Relaxed surfaces of BeS (P63mc)

Miller indices refer to the conventional cell with roughly a = 3.4 Å, c = 5.7 Å. A slab's termination, or an adsorbate's site, needn't be the most stable one. Unless it was free, the lattice is the bulk crystal's, which may come from another functional.

A (10-10) slab (10 Be and 10 S atoms), relaxed in r2SCAN:
20
Lattice="3.4342 0 0 0 5.6609 0 0 0 26.4877" pbc="T T F"
S 1.717 2.131 6.721
Be 1.717 0.241 7.236
Be 0 2.748 7.714
S 0 4.924 7.765
S 0 2.099 9.769
Be 0 5.651 9.8
Be 1.717 2.795 10.758
S 1.717 4.921 10.766
S 1.717 2.093 12.749
Be 1.717 5.639 12.753
Be 0 2.808 13.735
S 0 4.924 13.738
S 0 2.091 15.722
Be 0 5.626 15.73
Be 1.717 2.82 16.687
S 1.717 4.93 16.718
S 1.717 2.093 18.723
Be 1.717 5.579 18.774
Be 0 3.072 19.252
S 0 4.962 19.767

A (11-20) slab (14 Be and 14 S atoms), relaxed in r2SCAN:
28
Lattice="5.6609 0 0 0 5.9482 0 0 0 23.9025" pbc="T T F"
S 4.927 1.95 6.727
S 2.096 3.998 6.727
Be 3.001 2.268 7.182
Be 0.17 3.68 7.182
S 2.093 0.988 8.506
Be 5.623 1.01 8.454
Be 2.792 4.938 8.454
S 4.924 4.96 8.506
Be 2.804 1.981 10.246
S 4.925 1.978 10.228
S 2.094 3.97 10.228
Be 5.635 3.967 10.246
S 2.09 0.988 11.951
Be 5.633 0.996 11.951
Be 2.802 4.952 11.951
S 4.92 4.96 11.951
Be 2.804 1.981 13.657
S 4.925 1.978 13.675
S 2.094 3.97 13.675
Be 5.635 3.967 13.657
S 2.093 0.988 15.397
Be 5.623 1.01 15.449
Be 2.792 4.938 15.449
S 4.924 4.96 15.397
Be 3.001 2.268 16.72
Be 0.17 3.68 16.72
S 4.927 1.95 17.175
S 2.096 3.998 17.175

A (21-30) slab (20 Be and 20 S atoms), relaxed in r2SCAN:
40
Lattice="5.6609 0 0 0 9.086 0 0 0 24.0916" pbc="T T F"
S 2.103 7.16 6.726
S 4.926 5.153 7.117
Be 0.188 6.928 7.23
Be 2.999 5.55 7.507
S 2.109 1.327 7.834
Be 2.743 8.478 8.222
Be 0.211 1.154 8.333
S 4.911 8.442 8.268
S 2.094 4.53 9.042
Be 5.626 4.549 8.984
Be 2.789 2.543 9.358
S 4.922 2.594 9.414
S 2.089 7.788 10.164
Be 5.633 7.773 10.194
S 4.918 5.828 10.544
Be 2.796 5.84 10.558
S 2.091 1.948 11.285
Be 5.636 1.958 11.315
S 4.914 0.004 11.665
Be 2.791 9.085 11.664
S 2.084 5.188 12.426
Be 5.622 5.193 12.427
Be 2.806 3.234 12.777
S 4.922 3.244 12.807
S 2.088 8.45 13.547
Be 5.626 8.438 13.533
Be 2.802 6.505 13.897
S 4.919 6.49 13.927
S 2.092 2.598 14.677
Be 5.62 2.649 14.733
S 4.924 0.662 15.05
Be 2.796 0.643 15.108
Be 3.042 4.038 15.759
S 2.081 5.836 15.823
Be 5.574 5.8 15.869
S 4.939 3.865 16.257
Be 0.168 8.728 16.585
Be 3.018 7.35 16.861
S 2.096 0.039 16.974
S 4.934 7.118 17.366
